Relaxed structures: Fm-3m Co(100) on Fm-3m NdS(100)

5 cells of Co(100) on 2 of NdS(100), with [031] along [001]; the film is strained by +3.6% and +3.6% in the plane and −3.9% along its normal. The learned potential PET-MAD placed the film on the substrate, for up to three pairs of terminations. DFT then relaxed up to 6 Å on each side of the interface, with the rest of the substrate held and the rest of the film rigid, and the same atoms of each slab alone.

The interface (Co35Nd10S10), relaxed in r2SCAN+rVV10:
55
Lattice="4.0555 4.0555 0 -4.0555 4.0555 0 0 0 38.4" pbc="T T F"
S -2.027 2.035 7.047
S 2.029 2.035 7.047
Nd 0 0.007 7.306
Nd 0 4.062 7.306
S 0 0.006 10.135
Nd -2.027 2.033 10.117
Nd 2.029 2.033 10.117
S 0 4.062 10.135
Nd 0 0 13.074
S -2.028 2.028 13.074
S 2.028 2.028 13.074
Nd 0 4.056 13.074
S -0.056 4.035 15.944
Nd 1.965 2.001 15.962
S 3.989 4.034 15.965
Nd 1.967 6.066 15.96
S 1.885 1.965 18.865
Nd -0.163 3.986 18.853
S 1.866 6.038 18.858
Nd 3.914 4.007 18.986
Co -2.077 3.021 21.212
Co -1.248 5.562 21.226
Co 0.42 2.22 21.3
Co 1.271 4.687 21.324
Co 3.618 3.89 21.553
Co -0.446 3.88 22.868
Co -1.231 1.502 22.991
Co 1.963 3.048 22.991
Co -2.8 4.678 22.957
Co 0.393 6.265 22.96
Co 0.366 2.253 24.628
Co -2.057 3.08 24.629
Co 3.629 3.874 24.611
Co 1.178 4.667 24.623
Co -1.223 5.488 24.625
Co -1.243 1.439 26.28
Co 2.001 3.061 26.28
Co -0.432 3.872 26.28
Co -2.865 4.683 26.28
Co 0.379 6.306 26.28
Co 0.379 2.25 27.963
Co -2.054 3.061 27.963
Co 3.623 3.872 27.963
Co 1.19 4.683 27.963
Co -1.243 5.495 27.963
Co -1.243 1.439 29.645
Co 2.001 3.061 29.645
Co -0.432 3.872 29.645
Co -2.865 4.683 29.645
Co 0.379 6.306 29.645
Co 0.379 2.25 31.327
Co -2.054 3.061 31.327
Co 3.623 3.872 31.327
Co 1.19 4.683 31.327
Co -1.243 5.495 31.327

The strained slab of Fm-3m Co(100) alone (Co35), relaxed in r2SCAN+rVV10:
35
Lattice="4.0555 4.0555 0 -4.0555 4.0555 0 0 0 24" pbc="T T F"
Co 0.323 2.233 7.024
Co -2.11 3.044 7.024
Co 3.568 3.856 7.024
Co 1.135 4.667 7.024
Co -1.299 5.478 7.024
Co -1.299 1.422 8.65
Co 1.946 3.045 8.65
Co -0.488 3.856 8.65
Co -2.921 4.667 8.65
Co 0.323 6.289 8.65
Co 0.323 2.233 10.328
Co -2.11 3.044 10.328
Co 3.568 3.856 10.328
Co 1.135 4.667 10.328
Co -1.299 5.478 10.328
Co -1.299 1.422 12
Co 1.946 3.045 12
Co -0.488 3.856 12
Co -2.921 4.667 12
Co 0.323 6.289 12
Co 0.323 2.233 13.682
Co -2.11 3.044 13.682
Co 3.568 3.856 13.682
Co 1.135 4.667 13.682
Co -1.299 5.478 13.682
Co -1.299 1.422 15.365
Co 1.946 3.045 15.365
Co -0.488 3.856 15.365
Co -2.921 4.667 15.365
Co 0.323 6.289 15.365
Co 0.323 2.233 17.047
Co -2.11 3.044 17.047
Co 3.568 3.856 17.047
Co 1.135 4.667 17.047
Co -1.299 5.478 17.047
